Relaxed structures from a DFT study of these cases:
- Al on In's site with added H near the interface of amorphous HfO2 on amorphous In2O3
- Al on In's site near the interface of amorphous HfO2 on amorphous In2O3

They can include metastable forms and reference structures, such as a clean host or a free molecule. Learned potentials proposed many of the starting structures, and made any amorphous part.

A periodic cell (AlHHf40In51O158, charge +1), relaxed in r2SCAN:
251
Lattice="11 0 0 0 11 0 0 0 26.2338" pbc="T T T"
O 7.789 3.701 0.018
O 10.887 9.501 0.015
Hf 7.731 8.12 0.212
O 9.553 7.138 0.255
O 5.832 9.424 0.314
O 0.024 4.572 0.427
Hf 5.75 5.381 0.351
In 1.881 5.654 0.468
O 4.016 6.34 0.481
O 1.061 0.845 0.609
In 9.843 0.253 0.658
O 7.734 0.915 0.768
O 2.73 3.66 1.03
O 2.751 9.662 1.122
In 4.221 8.223 1.281
In 5.74 0.317 1.428
In 0.763 2.931 1.497
O 3.791 1.25 1.62
O 6.672 7.033 1.604
O 8.709 9.367 1.631
In 10.794 8.292 1.863
O 9.919 1.983 1.971
O 1.585 7.161 2.03
In 7.939 2.854 2.077
O 5.605 4.565 2.163
In 2.124 0.147 2.467
O 6.117 1.995 2.68
In 4.193 3.051 2.72
O 0.979 4.673 2.984
O 0.252 10.127 3.098
O 8.238 4.67 3.219
O 4.348 7.428 3.301
In 7.62 9.233 3.338
O 5.726 10.179 3.298
O 1.373 1.926 3.376
In 6.398 6.025 3.466
In 10.177 5.359 3.701
O 10.057 7.482 3.731
In 2.391 6.351 3.753
In 10.315 1.436 4.03
O 8.28 1.959 4.132
O 3.465 4.484 4.217
O 7.157 7.649 4.493
O 2.777 10.485 4.485
In 6.392 0.934 4.588
O 4.328 2.012 4.644
In 1.556 3.543 4.792
In 4.342 8.982 4.769
O 10.411 3.421 4.951
In 0.878 9.514 5.031
O 8.072 10.419 4.976
O 2.314 7.958 5.215
In 8.163 3.727 5.34
O 6.36 5.094 5.415
O 1.246 5.556 5.581
In 8.947 7.598 5.638
O 9.223 5.574 5.719
O 10.913 0.467 5.793
In 4.79 3.731 5.832
In 3.304 0.819 6.078
O 6.638 2.459 6.161
O 5.229 10.737 6.163
O 1.706 2.327 6.541
O 10.444 8.875 6.51
O 4.67 7.959 6.597
In 9.132 10.59 6.714
In 10.715 4.941 7.048
In 2.631 6.669 6.961
In 6.003 6.37 7.176
O 7.601 7.94 7.205
H 9.594 2.396 7.304
O 4.185 5.206 7.254
O 4.194 2.325 7.438
O 9.195 3.271 7.391
Al 0.768 1.086 7.486
O 1.984 10.745 7.546
In 6.034 1.399 7.831
In 5.817 9.358 7.834
O 1.556 4.928 8.096
O 7.517 10.852 8.092
O 10.333 0.321 8.315
O 10.102 6.457 8.401
In 2.879 3.466 8.563
O 7.242 5.202 8.63
O 1.741 7.591 8.57
In 0.389 9.126 8.591
O 4.762 10.951 8.959
In 8.263 7.189 9.093
O 5.921 7.68 9.095
O 1.469 1.915 9.204
In 8.599 3.546 9.45
In 2.732 0.202 9.607
O 6.582 2.431 9.578
O 9.55 8.947 9.637
In 0.767 5.956 9.744
O 10.514 4.183 9.797
In 8.664 10.856 10.002
O 3.964 4.135 10.183
In 5.943 4.516 10.157
O 1.371 9.881 10.386
O 9.255 1.813 10.642
In 5.609 0.845 10.818
O 6.659 10.018 10.846
In 0.317 2.738 11.029
In 5.611 8.025 11.137
O 7.904 7.337 11.167
O 3.511 7.41 11.238
O 3.624 1.076 11.299
O 7.769 4.294 11.319
O 0.398 7.127 11.418
O 1.615 4.728 11.483
O 5.681 5.92 11.705
In 9.669 8.281 11.804
In 1.942 8.561 11.902
In 3.602 5.408 11.971
O 9.012 10.294 12.056
O 6.691 1.233 12.5
In 8.246 2.622 12.466
O 1.014 1.64 12.734
In 7.601 5.922 12.744
O 10.202 3.657 12.805
In 0.182 5.489 12.948
In 3.067 2.194 12.979
O 4.42 3.707 13.107
O 5.819 8.647 13.166
In 7.115 10.275 13.164
O 0.194 9.014 13.285
O 9.458 6.792 13.405
O 3.124 9.067 13.545
In 10.244 10.833 13.626
O 9.243 1.602 14.032
O 3.942 6.097 14.15
O 7.18 3.514 14.194
O 1.529 4.032 14.224
O 3.657 1.018 14.585
Hf 0.131 2.664 14.555
O 6.64 6.058 14.579
O 8.787 9.394 14.628
O 0.758 6.469 14.736
Hf 4.525 8.1 14.72
Hf 5.363 4.332 14.811
In 2.24 10.449 14.787
O 6.877 0.359 15.134
O 0.505 0.571 15.141
Hf 10.436 7.998 15.148
Hf 2.406 5.531 15.52
Hf 7.922 2.22 15.629
O 9.68 3.642 15.636
O 1.18 8.871 15.706
O 6.219 8.473 15.807
O 3.565 3.876 15.917
O 3.853 9.768 16.07
Hf 4.913 0.636 16.194
O 9.185 6.533 16.246
O 5.881 2.614 16.267
O 3.337 7.211 16.327
Hf 7.124 6.846 16.464
Hf 8.046 10.069 16.485
O 9.131 0.82 16.58
O 0.896 2.478 16.579
O 5.681 5.363 16.717
O 9.996 9.312 16.873
Hf 9.388 4.741 17.274
Hf 0.085 0.823 17.408
O 1.726 5.084 17.371
Hf 2.259 8.561 17.366
O 8.036 3.237 17.476
O 6.241 10.742 17.486
O 3.641 1.184 17.623
Hf 2.557 3.154 17.648
O 7.803 8.378 17.772
O 1.476 10.442 17.882
Hf 6.233 3.992 18.01
O 0.654 7.505 18.106
O 7.643 5.622 18.245
O 4.386 3.461 18.554
O 10.597 4.472 18.784
Hf 9.916 8.635 18.814
O 8.483 10.389 18.816
O 1.48 1.708 18.948
O 10.061 1.59 19.045
Hf 6.568 9.692 19.132
O 3.155 9.075 19.179
Hf 2.909 0.179 19.369
Hf 1.198 5.85 19.356
O 5.824 7.857 19.351
O 2.119 3.918 19.641
O 3.136 6.291 19.564
O 9.051 7.208 19.899
O 4.951 10.73 19.918
Hf 0.224 2.955 20.142
O 6.129 4.471 20.085
Hf 7.142 6.41 20.202
O 10.496 9.923 20.25
Hf 8.94 0.607 20.438
Hf 4.085 3.688 20.527
Hf 4.02 7.7 20.482
O 7.201 1.809 20.606
O 0.498 7.439 20.626
O 3.668 1.719 20.779
O 7.184 10.256 21.068
O 0.273 4.924 21.188
O 1.923 10.778 21.213
O 8.422 5.146 21.288
O 9.574 2.499 21.362
Hf 5.613 0.793 21.531
O 5.474 6.668 21.471
Hf 0.847 9.114 21.714
Hf 7.445 3.502 21.844
Hf 9.901 6.54 21.833
O 1.085 2.481 22.001
O 3.187 4.721 21.992
O 7.799 7.601 21.999
O 2.789 8.105 22.022
O 5.366 2.862 22.158
O 9.328 0.134 22.391
O 10.021 8.532 22.631
O 4.264 10.945 22.75
Hf 2.464 1.075 22.832
Hf 8.057 9.562 22.893
Hf 1.316 4.452 23.017
O 6.448 4.803 23.194
O 0.695 6.485 23.181
Hf 10.226 1.803 23.307
Hf 6.442 6.829 23.349
O 8.2 2.804 23.546
O 6.799 0.34 23.559
Hf 4.438 4.4 23.626
O 6.162 8.858 23.64
O 2.993 2.824 23.83
O 1.17 9.064 23.808
O 0.812 0.621 23.852
O 9.278 6.277 23.895
O 4.522 6.455 23.888
O 10.757 3.672 24.017
Hf 2.624 7.329 23.97
O 2.497 5.23 24.524
Hf 5.035 10.316 24.545
Hf 10.49 7.879 24.671
O 8.605 9.009 24.796
O 3.144 0.431 24.88
O 3.537 8.904 24.947
O 9.358 1.16 25.058
Hf 7.422 1.78 25.116
In 9.428 4.776 25.362
O 6.898 6.575 25.362
O 5.014 3.841 25.5
O 5.492 1.099 25.628
O 1.303 7.387 25.599
Hf 1.776 10.1 25.555
In 3.549 2.233 25.898

A periodic cell (AlHHf40In51O158, charge +1), relaxed in r2SCAN:
251
Lattice="11 0 0 0 11 0 0 0 26.2338" pbc="T T T"
O 10.89 9.517 0.018
O 9.528 7.156 0.249
Hf 7.718 8.152 0.203
Hf 5.625 5.471 0.348
O 5.838 9.475 0.274
O 0.011 4.599 0.442
In 1.832 5.716 0.549
O 3.928 6.445 0.506
In 9.856 0.273 0.64
O 1.082 0.862 0.593
O 7.749 0.916 0.762
O 2.734 3.7 1.018
O 2.781 9.683 1.116
In 5.752 0.363 1.404
In 4.3 8.293 1.379
In 0.782 2.957 1.489
O 3.804 1.286 1.603
O 6.564 7.159 1.638
O 8.69 9.374 1.632
O 9.939 2.001 1.932
In 10.736 8.332 1.877
In 7.965 2.87 2.08
O 5.569 4.625 2.141
O 1.513 7.239 2.091
In 2.14 0.171 2.446
O 6.125 2.042 2.661
In 4.185 3.083 2.715
O 1.029 4.751 2.967
O 8.253 4.703 3.14
O 0.208 10.216 3.108
O 5.702 10.185 3.241
In 7.57 9.195 3.323
O 1.418 1.961 3.355
O 4.268 7.476 3.356
In 6.496 5.965 3.465
In 10.174 5.366 3.673
O 9.942 7.492 3.689
In 2.37 6.398 3.795
In 10.343 1.428 3.971
O 8.3 1.948 4.128
O 3.477 4.49 4.235
In 6.397 0.934 4.549
O 7.07 7.645 4.521
O 2.76 10.505 4.459
O 4.354 2.003 4.627
O 10.422 3.435 4.767
In 1.549 3.584 4.792
In 4.319 8.999 4.819
In 0.868 9.566 5.019
O 8.01 10.395 4.968
O 2.266 8.004 5.286
O 6.423 5.04 5.427
In 8.3 3.628 5.497
O 1.253 5.567 5.635
In 8.89 7.58 5.617
O 9.27 5.575 5.711
O 10.911 0.522 5.798
In 4.825 3.715 5.815
In 3.281 0.853 6.042
O 5.205 10.685 6.133
O 6.656 2.407 6.163
O 10.354 8.911 6.399
O 1.692 2.402 6.567
O 4.643 7.908 6.632
In 9.113 10.71 6.66
In 2.635 6.702 7.011
In 10.702 4.921 7.132
In 6.007 6.319 7.155
O 7.583 7.887 7.228
O 4.179 5.169 7.255
O 4.2 2.295 7.436
O 9.399 3.225 7.353
Al 0.696 1.134 7.479
O 2.012 10.843 7.495
In 6.029 1.341 7.798
In 5.845 9.299 7.817
O 7.531 10.819 8.083
O 1.588 5.021 8.155
O 10.407 0.089 8.339
O 10.174 6.642 8.387
In 0.118 8.891 8.433
In 2.877 3.488 8.502
O 7.246 5.179 8.61
O 1.776 7.73 8.64
O 4.792 10.882 8.93
In 8.224 7.128 9.134
O 5.924 7.649 9.128
O 1.431 1.929 9.207
In 8.648 3.453 9.286
In 2.765 0.223 9.457
O 6.599 2.368 9.543
O 9.488 8.894 9.741
O 10.478 4.293 9.815
In 0.796 6.004 9.792
In 8.668 10.828 9.997
In 5.969 4.441 10.139
O 3.975 4.062 10.174
O 9.305 1.785 10.589
O 1.395 9.964 10.564
In 5.622 0.8 10.773
O 6.68 9.986 10.859
In 0.328 2.82 11.004
H 0.895 10.641 11.048
O 3.625 0.982 11.222
O 7.802 4.24 11.245
O 7.877 7.268 11.218
In 5.623 7.962 11.165
O 3.494 7.367 11.26
O 1.613 4.743 11.492
O 0.376 7.143 11.46
O 5.682 5.843 11.706
In 9.608 8.251 11.878
In 3.618 5.342 11.96
In 1.945 8.447 12.043
O 9.01 10.295 12.093
In 8.265 2.582 12.395
O 6.666 1.238 12.473
O 1.057 1.662 12.679
O 10.204 3.642 12.786
In 7.614 5.798 12.756
In 3.117 2.1 12.907
In 0.174 5.474 12.977
O 4.399 3.659 13.117
In 7.073 10.278 13.146
O 5.8 8.638 13.173
O 0.181 9.01 13.314
O 9.45 6.739 13.439
O 3.137 9.049 13.599
In 10.159 10.778 13.748
O 9.239 1.606 14.003
O 7.195 3.539 14.146
O 1.486 4.065 14.247
O 3.958 6.068 14.162
Hf 0.141 2.65 14.531
O 3.679 0.98 14.559
O 6.638 6.063 14.581
O 0.797 6.508 14.718
O 8.776 9.331 14.658
Hf 5.355 4.326 14.807
Hf 4.548 8.071 14.753
In 2.25 10.441 14.83
O 6.887 0.344 15.114
O 0.516 0.569 15.122
Hf 10.449 7.975 15.194
Hf 2.409 5.524 15.528
Hf 7.926 2.228 15.592
O 9.687 3.63 15.62
O 1.186 8.871 15.736
O 6.226 8.465 15.83
O 3.562 3.868 15.918
O 3.867 9.759 16.098
Hf 4.918 0.632 16.194
O 5.886 2.615 16.227
O 9.211 6.518 16.265
O 3.342 7.204 16.339
O 9.139 0.817 16.541
Hf 7.142 6.833 16.466
Hf 8.042 10.066 16.502
O 0.901 2.463 16.57
O 5.688 5.356 16.715
O 10.007 9.33 16.89
Hf 9.397 4.716 17.274
Hf 0.087 0.816 17.412
O 1.716 5.078 17.37
Hf 2.275 8.554 17.393
O 8.031 3.222 17.454
O 6.248 10.75 17.482
O 3.642 1.187 17.61
Hf 2.556 3.148 17.649
O 7.811 8.368 17.776
O 1.493 10.443 17.884
Hf 6.238 3.987 18.01
O 0.653 7.504 18.106
O 7.653 5.608 18.242
O 4.391 3.454 18.549
O 10.598 4.464 18.787
Hf 9.922 8.633 18.826
O 8.478 10.395 18.803
O 1.484 1.708 18.946
O 10.064 1.592 19.031
Hf 6.562 9.694 19.137
O 3.161 9.078 19.203
Hf 2.916 0.182 19.38
Hf 1.196 5.85 19.364
O 5.823 7.86 19.366
O 2.124 3.921 19.638
O 3.131 6.305 19.553
O 9.052 7.205 19.901
O 4.96 10.745 19.912
Hf 0.231 2.954 20.144
O 6.127 4.478 20.078
Hf 7.141 6.413 20.208
O 10.494 9.929 20.248
Hf 8.94 0.612 20.429
Hf 4.087 3.686 20.526
Hf 4.02 7.69 20.506
O 7.203 1.813 20.594
O 0.495 7.448 20.627
O 3.661 1.723 20.782
O 7.191 10.254 21.055
O 0.279 4.931 21.184
O 1.921 10.778 21.211
O 9.58 2.499 21.346
O 8.422 5.147 21.289
Hf 5.624 0.794 21.543
O 5.478 6.663 21.492
Hf 0.849 9.117 21.726
Hf 7.446 3.502 21.84
Hf 9.897 6.545 21.838
O 1.089 2.489 22.001
O 3.193 4.734 21.984
O 7.798 7.606 21.992
O 2.781 8.089 22.036
O 5.369 2.865 22.151
O 9.328 0.139 22.379
O 10.016 8.539 22.631
O 4.255 10.941 22.734
Hf 2.471 1.083 22.831
Hf 8.051 9.572 22.887
Hf 1.318 4.464 23.027
O 6.456 4.798 23.199
O 0.667 6.484 23.197
Hf 10.232 1.806 23.296
Hf 6.474 6.821 23.368
O 6.785 0.34 23.517
O 8.21 2.791 23.521
Hf 4.439 4.413 23.623
O 6.167 8.851 23.643
O 0.818 0.62 23.84
O 2.996 2.838 23.825
O 1.161 9.062 23.815
O 9.236 6.292 23.893
O 4.549 6.457 23.933
O 10.755 3.678 24.017
Hf 2.628 7.331 23.998
O 2.498 5.245 24.519
Hf 5.04 10.327 24.538
Hf 10.481 7.891 24.675
O 8.599 9.03 24.795
O 3.152 0.449 24.875
O 3.533 8.928 24.918
O 9.364 1.145 25.033
Hf 7.442 1.804 25.122
In 9.425 4.788 25.361
O 6.889 6.575 25.401
O 4.996 3.89 25.513
O 5.504 1.137 25.597
O 1.289 7.398 25.608
Hf 1.792 10.107 25.556
In 3.548 2.257 25.891
O 7.845 3.643 26.219

A periodic cell (AlHHf40In51O158, charge +1), relaxed in r2SCAN:
251
Lattice="11 0 0 0 11 0 0 0 26.2338" pbc="T T T"
O 10.894 9.524 0.029
Hf 7.737 8.142 0.219
O 9.539 7.16 0.256
O 5.828 9.467 0.295
O 0.017 4.591 0.425
Hf 5.659 5.463 0.353
In 1.834 5.71 0.547
O 3.946 6.419 0.506
In 9.851 0.281 0.629
O 1.08 0.871 0.592
O 7.753 0.908 0.746
O 2.743 3.699 1.017
O 2.759 9.705 1.11
In 4.252 8.293 1.326
In 5.764 0.358 1.413
In 0.784 2.953 1.47
O 3.815 1.287 1.611
O 6.617 7.123 1.633
O 8.713 9.383 1.647
O 9.94 2.004 1.929
In 10.771 8.381 1.913
In 7.981 2.892 2.077
O 5.61 4.623 2.149
O 1.541 7.267 2.067
In 2.145 0.182 2.458
O 6.153 2.045 2.645
In 4.215 3.092 2.705
O 1.04 4.787 2.939
O 8.295 4.717 3.149
O 0.24 10.233 3.177
O 1.418 1.981 3.34
O 4.287 7.512 3.318
In 7.611 9.215 3.347
O 5.753 10.216 3.28
In 6.547 5.978 3.462
In 10.202 5.408 3.694
O 9.999 7.542 3.737
In 2.395 6.44 3.773
In 10.354 1.44 3.972
O 8.319 1.972 4.125
O 3.507 4.519 4.216
O 7.125 7.651 4.528
O 2.806 10.531 4.456
In 6.439 0.958 4.554
O 4.405 2.023 4.614
In 1.578 3.623 4.741
O 10.445 3.464 4.778
In 4.354 9.019 4.792
O 8.078 10.401 4.998
In 0.923 9.631 5.129
O 2.298 8.031 5.28
O 6.46 5.045 5.419
In 8.321 3.659 5.495
O 1.27 5.6 5.599
O 9.292 5.634 5.718
In 8.953 7.656 5.653
O 10.896 0.558 5.813
In 4.856 3.731 5.802
In 3.349 0.865 6.037
O 6.702 2.406 6.18
O 5.247 10.707 6.153
O 1.78 2.438 6.476
O 4.682 7.92 6.593
O 10.416 8.987 6.583
In 9.117 10.729 6.725
In 2.679 6.661 6.96
In 10.72 4.955 7.11
In 6.047 6.344 7.133
O 4.226 5.18 7.248
O 7.607 7.912 7.232
Al 0.789 1.244 7.373
O 4.244 2.33 7.406
O 9.398 3.292 7.353
O 1.986 10.864 7.417
In 6.038 1.35 7.812
In 5.79 9.316 7.839
O 1.582 4.928 8.111
O 7.527 10.814 8.134
O 10.401 0.498 8.306
In 2.933 3.474 8.513
O 10.215 6.637 8.458
O 7.266 5.198 8.607
O 1.879 7.559 8.628
In 0.245 8.779 8.626
O 4.715 10.928 8.926
H 10.137 1.015 9.102
In 8.244 7.152 9.122
O 5.923 7.654 9.114
O 1.476 1.959 9.158
In 8.655 3.474 9.285
In 2.635 0.145 9.499
O 6.574 2.373 9.565
O 9.449 8.989 9.7
In 0.873 5.905 9.798
O 10.496 4.239 9.863
In 5.983 4.462 10.124
O 3.995 4.082 10.181
In 8.362 10.736 10.172
O 1.301 9.797 10.296
O 9.305 1.679 10.488
In 5.479 0.858 10.79
O 6.477 9.973 10.885
In 0.363 2.775 11.026
O 7.819 4.232 11.231
O 7.889 7.291 11.195
In 5.575 7.942 11.158
O 3.504 0.998 11.26
O 3.488 7.343 11.274
O 0.394 7.109 11.422
O 1.64 4.69 11.513
O 5.703 5.839 11.709
In 9.646 8.231 11.854
In 1.927 8.558 11.872
In 3.633 5.345 11.982
O 8.871 10.205 12.165
O 6.712 1.194 12.385
In 8.268 2.579 12.387
O 1.013 1.657 12.727
In 7.631 5.815 12.734
O 10.191 3.628 12.782
In 3.052 2.145 12.96
In 0.181 5.462 12.964
O 4.405 3.647 13.113
O 5.774 8.581 13.186
In 6.98 10.255 13.206
O 0.159 9.002 13.289
O 9.462 6.729 13.422
O 3.088 9.048 13.528
In 10.136 10.756 13.72
O 9.223 1.582 13.992
O 7.163 3.468 14.121
O 1.487 4.028 14.242
O 3.968 6.05 14.171
Hf 0.115 2.63 14.546
O 3.66 0.972 14.558
O 6.706 5.986 14.587
O 0.782 6.474 14.724
Hf 4.473 8.074 14.738
O 8.777 9.297 14.715
Hf 5.361 4.305 14.807
In 2.212 10.429 14.77
O 6.862 0.33 15.108
O 0.482 0.544 15.126
Hf 10.447 7.96 15.194
Hf 2.4 5.499 15.528
Hf 7.908 2.224 15.592
O 9.654 3.628 15.61
O 1.172 8.863 15.721
O 6.15 8.415 15.823
O 3.551 3.841 15.914
O 3.821 9.753 16.069
Hf 4.889 0.619 16.195
O 5.873 2.602 16.232
O 9.219 6.525 16.275
O 3.307 7.189 16.331
Hf 7.123 6.827 16.449
O 9.116 0.829 16.546
Hf 8.053 10.072 16.518
O 0.878 2.439 16.573
O 5.666 5.352 16.708
O 10.038 9.399 16.934
Hf 9.381 4.717 17.27
Hf 0.066 0.776 17.41
O 1.704 5.058 17.367
Hf 2.26 8.555 17.383
O 8.011 3.226 17.451
O 6.224 10.725 17.47
O 3.631 1.175 17.616
Hf 2.539 3.127 17.648
O 7.817 8.37 17.75
O 1.496 10.433 17.894
Hf 6.22 3.989 18.008
O 0.644 7.495 18.095
O 7.636 5.61 18.235
O 4.376 3.445 18.549
O 10.584 4.457 18.781
Hf 9.929 8.63 18.835
O 8.454 10.395 18.814
O 1.473 1.693 18.949
O 10.053 1.578 19.029
Hf 6.548 9.69 19.136
O 3.166 9.068 19.191
Hf 2.906 0.171 19.385
Hf 1.185 5.841 19.356
O 5.82 7.852 19.355
O 2.111 3.911 19.636
O 3.12 6.294 19.551
O 9.034 7.206 19.9
O 4.953 10.745 19.912
Hf 0.22 2.946 20.136
O 6.115 4.475 20.075
Hf 7.133 6.408 20.205
O 10.487 9.931 20.252
Hf 8.927 0.61 20.433
Hf 4.077 3.68 20.525
Hf 4.011 7.682 20.497
O 7.194 1.813 20.598
O 0.477 7.453 20.61
O 3.652 1.718 20.791
O 7.178 10.252 21.064
O 0.272 4.931 21.176
O 1.916 10.771 21.215
O 9.573 2.497 21.343
O 8.415 5.146 21.288
Hf 5.619 0.791 21.545
O 5.471 6.668 21.486
Hf 0.842 9.112 21.727
Hf 7.437 3.503 21.841
Hf 9.889 6.546 21.836
O 1.082 2.486 21.997
O 3.189 4.734 21.979
O 7.794 7.605 21.998
O 2.773 8.09 22.028
O 5.363 2.865 22.152
O 9.323 0.139 22.382
O 10.012 8.537 22.632
O 4.253 10.936 22.739
Hf 2.471 1.087 22.828
Hf 8.049 9.571 22.892
Hf 1.316 4.467 23.016
O 6.448 4.805 23.196
O 0.674 6.49 23.18
Hf 10.231 1.809 23.289
Hf 6.459 6.829 23.365
O 6.784 0.347 23.525
O 8.208 2.8 23.522
Hf 4.433 4.417 23.624
O 6.163 8.859 23.646
O 0.819 0.623 23.844
O 2.994 2.839 23.823
O 1.158 9.064 23.817
O 9.248 6.291 23.896
O 4.536 6.466 23.921
O 10.754 3.68 24.006
Hf 2.62 7.333 23.994
O 2.495 5.245 24.513
Hf 5.038 10.329 24.544
Hf 10.48 7.888 24.682
O 8.602 9.032 24.8
O 3.155 0.457 24.873
O 3.528 8.928 24.934
O 9.366 1.16 25.028
Hf 7.437 1.805 25.118
In 9.428 4.781 25.352
O 6.888 6.589 25.391
O 5.006 3.89 25.51
Hf 1.781 10.128 25.546
O 5.503 1.134 25.605
O 1.286 7.384 25.602
In 3.559 2.259 25.893
O 7.837 3.658 26.222

A periodic cell (AlHHf40In51O158, charge +1), relaxed in HSE06:
251
Lattice="11 0 0 0 11 0 0 0 26.2338" pbc="T T T"
O 7.858 3.638 0.014
O 10.878 9.521 0.027
Hf 7.732 8.11 0.249
O 9.55 7.166 0.28
O 5.793 9.432 0.341
O 0.03 4.548 0.444
Hf 5.707 5.436 0.387
In 1.856 5.646 0.47
O 3.979 6.368 0.482
O 1.05 0.888 0.606
In 9.841 0.263 0.67
O 7.749 0.895 0.779
O 2.736 3.666 1.028
O 2.695 9.742 1.095
In 4.108 8.277 1.219
In 5.754 0.335 1.445
In 0.779 2.934 1.512
O 3.814 1.28 1.642
O 6.705 6.985 1.61
O 8.685 9.36 1.672
In 10.798 8.307 1.871
O 9.934 1.964 1.992
O 1.594 7.202 1.972
In 7.983 2.865 2.118
O 5.616 4.587 2.188
In 2.118 0.187 2.47
O 6.156 2.012 2.682
In 4.222 3.076 2.739
O 1.06 4.764 2.998
O 8.353 4.7 3.125
O 0.268 10.146 3.1
O 4.273 7.572 3.214
O 5.736 10.245 3.341
O 1.402 1.967 3.373
In 7.598 9.284 3.376
In 6.641 5.934 3.458
In 10.231 5.368 3.735
In 2.45 6.392 3.671
O 10.14 7.488 3.748
In 10.334 1.482 4.044
O 8.303 2.024 4.192
O 3.497 4.528 4.226
O 7.238 7.635 4.459
O 2.757 10.531 4.517
In 6.418 1.005 4.61
O 4.36 2.069 4.664
In 4.313 9.041 4.706
O 10.461 3.458 4.819
In 1.59 3.598 4.796
In 0.865 9.518 5.015
O 8.055 10.459 5.002
O 2.297 7.956 5.147
O 6.474 5.085 5.425
In 8.344 3.667 5.582
In 8.993 7.602 5.619
O 1.281 5.52 5.707
O 10.906 0.505 5.798
In 4.856 3.787 5.83
O 9.333 5.6 5.763
In 3.281 0.893 6.086
O 6.671 2.489 6.217
O 5.231 10.844 6.203
O 4.744 8.031 6.491
O 10.433 8.91 6.494
O 1.689 2.409 6.564
In 9.139 10.657 6.715
In 2.677 6.701 6.862
In 6.048 6.418 7.128
In 10.79 4.944 7.177
O 4.23 5.296 7.197
O 7.667 7.879 7.232
O 4.195 2.4 7.428
O 9.454 3.273 7.412
Al 0.684 1.187 7.473
O 1.984 10.898 7.567
In 5.991 1.372 7.796
In 5.8 9.394 7.807
O 7.525 10.849 8.091
O 10.385 0.216 8.345
O 1.612 5 8.301
O 1.828 7.776 8.384
In 2.876 3.462 8.58
O 7.237 5.232 8.614
In 0.382 9.215 8.584
O 10.256 6.343 8.668
O 5.815 7.734 9.045
O 4.742 10.97 8.96
In 8.379 7.124 9.063
O 1.411 1.996 9.258
In 8.537 3.362 9.272
O 6.566 2.421 9.526
In 2.698 0.244 9.597
H 10.289 5.178 9.589
O 9.569 8.924 9.658
In 1.476 6.3 9.886
O 10.23 4.27 10.029
In 8.68 10.824 10.007
In 5.954 4.562 10.124
O 3.99 4.151 10.178
O 1.426 9.851 10.391
O 9.267 1.789 10.619
In 5.622 0.847 10.775
O 6.692 10.037 10.8
In 0.336 2.818 11.043
O 3.112 7.154 11.091
O 7.895 7.297 11.112
In 5.785 8.049 11.069
O 3.647 1.08 11.262
O 7.673 4.253 11.327
O 0.354 7.116 11.432
O 1.601 4.673 11.478
O 5.625 6.002 11.662
In 9.64 8.253 11.8
In 3.619 5.325 12.028
In 1.868 8.579 11.977
O 8.981 10.252 12.084
In 8.25 2.609 12.43
O 6.689 1.22 12.462
O 1.063 1.701 12.727
In 7.577 5.873 12.711
O 10.191 3.647 12.817
In 0.153 5.487 12.909
In 3.107 2.127 12.963
O 4.419 3.665 13.128
O 5.763 8.675 13.086
In 7.078 10.287 13.162
O 0.151 9.006 13.306
O 9.413 6.765 13.374
O 3.112 9.064 13.523
In 10.164 10.782 13.7
O 9.237 1.589 14.009
O 3.917 6.086 14.129
O 7.175 3.461 14.202
O 1.495 4.059 14.239
Hf 0.141 2.65 14.526
O 6.623 6.007 14.545
O 3.665 0.974 14.58
O 8.768 9.352 14.647
O 0.743 6.47 14.701
Hf 4.506 8.078 14.705
Hf 5.376 4.288 14.83
In 2.233 10.432 14.801
O 6.88 0.328 15.127
O 0.505 0.554 15.113
Hf 10.424 7.964 15.156
Hf 2.384 5.514 15.504
Hf 7.932 2.192 15.623
O 9.676 3.587 15.653
O 6.204 8.425 15.741
O 1.166 8.865 15.71
O 3.562 3.872 15.917
O 3.846 9.744 16.057
Hf 4.914 0.614 16.202
O 9.165 6.482 16.231
O 5.88 2.584 16.27
O 3.322 7.209 16.294
Hf 7.119 6.818 16.445
Hf 8.045 10.035 16.498
O 9.148 0.774 16.566
O 0.923 2.456 16.559
O 5.694 5.329 16.704
O 9.966 9.221 16.886
Hf 9.374 4.704 17.274
Hf 0.097 0.831 17.409
O 1.725 5.071 17.363
Hf 2.258 8.554 17.362
O 8.022 3.205 17.478
O 6.241 10.715 17.479
O 3.637 1.158 17.62
Hf 2.562 3.148 17.644
O 7.736 8.352 17.749
O 1.458 10.427 17.891
Hf 6.234 3.97 18.019
O 0.663 7.487 18.097
O 7.632 5.598 18.244
O 4.39 3.432 18.562
O 10.598 4.453 18.772
Hf 9.941 8.611 18.85
O 8.488 10.346 18.818
O 1.487 1.705 18.94
O 10.068 1.573 19.042
Hf 6.565 9.674 19.136
O 3.162 9.078 19.167
Hf 1.193 5.837 19.346
Hf 2.909 0.171 19.381
O 5.812 7.853 19.38
O 2.124 3.914 19.634
O 3.114 6.314 19.554
O 9.005 7.222 19.91
O 4.959 10.721 19.931
Hf 0.227 2.946 20.142
O 6.119 4.458 20.087
Hf 7.122 6.398 20.221
O 10.496 9.927 20.264
Hf 8.948 0.585 20.443
Hf 4.086 3.663 20.535
Hf 4.004 7.702 20.489
O 7.21 1.797 20.627
O 0.44 7.453 20.591
O 3.661 1.7 20.796
O 7.196 10.243 21.067
O 0.267 4.915 21.17
O 1.916 10.767 21.221
O 8.415 5.133 21.29
O 9.595 2.463 21.36
O 5.453 6.666 21.476
Hf 5.632 0.771 21.551
Hf 0.833 9.105 21.727
Hf 9.886 6.534 21.843
Hf 7.43 3.497 21.861
O 1.096 2.481 21.999
O 3.191 4.706 21.985
O 7.787 7.572 22.035
O 2.758 8.11 22.015
O 5.367 2.849 22.155
O 9.327 0.117 22.399
O 10.004 8.515 22.639
Hf 2.486 1.09 22.825
O 4.261 10.943 22.758
Hf 8.043 9.555 22.91
Hf 1.317 4.454 23
O 0.713 6.489 23.124
O 6.428 4.809 23.187
Hf 10.229 1.789 23.308
Hf 6.398 6.839 23.366
O 8.206 2.783 23.54
O 6.784 0.331 23.552
Hf 4.422 4.406 23.641
O 6.138 8.866 23.637
O 3.006 2.828 23.836
O 1.139 9.062 23.822
O 0.836 0.621 23.858
O 9.324 6.248 23.929
O 4.487 6.464 23.889
O 10.768 3.657 24.009
Hf 2.587 7.334 23.976
O 2.483 5.227 24.509
Hf 5.027 10.325 24.563
Hf 10.467 7.88 24.689
O 8.58 8.991 24.805
O 3.165 0.468 24.885
O 3.494 8.927 24.961
O 9.368 1.143 25.057
Hf 7.444 1.785 25.145
In 9.456 4.732 25.364
O 6.864 6.59 25.368
O 5.024 3.87 25.514
Hf 1.738 10.181 25.526
O 5.513 1.105 25.641
O 1.256 7.33 25.573
In 3.581 2.254 25.913
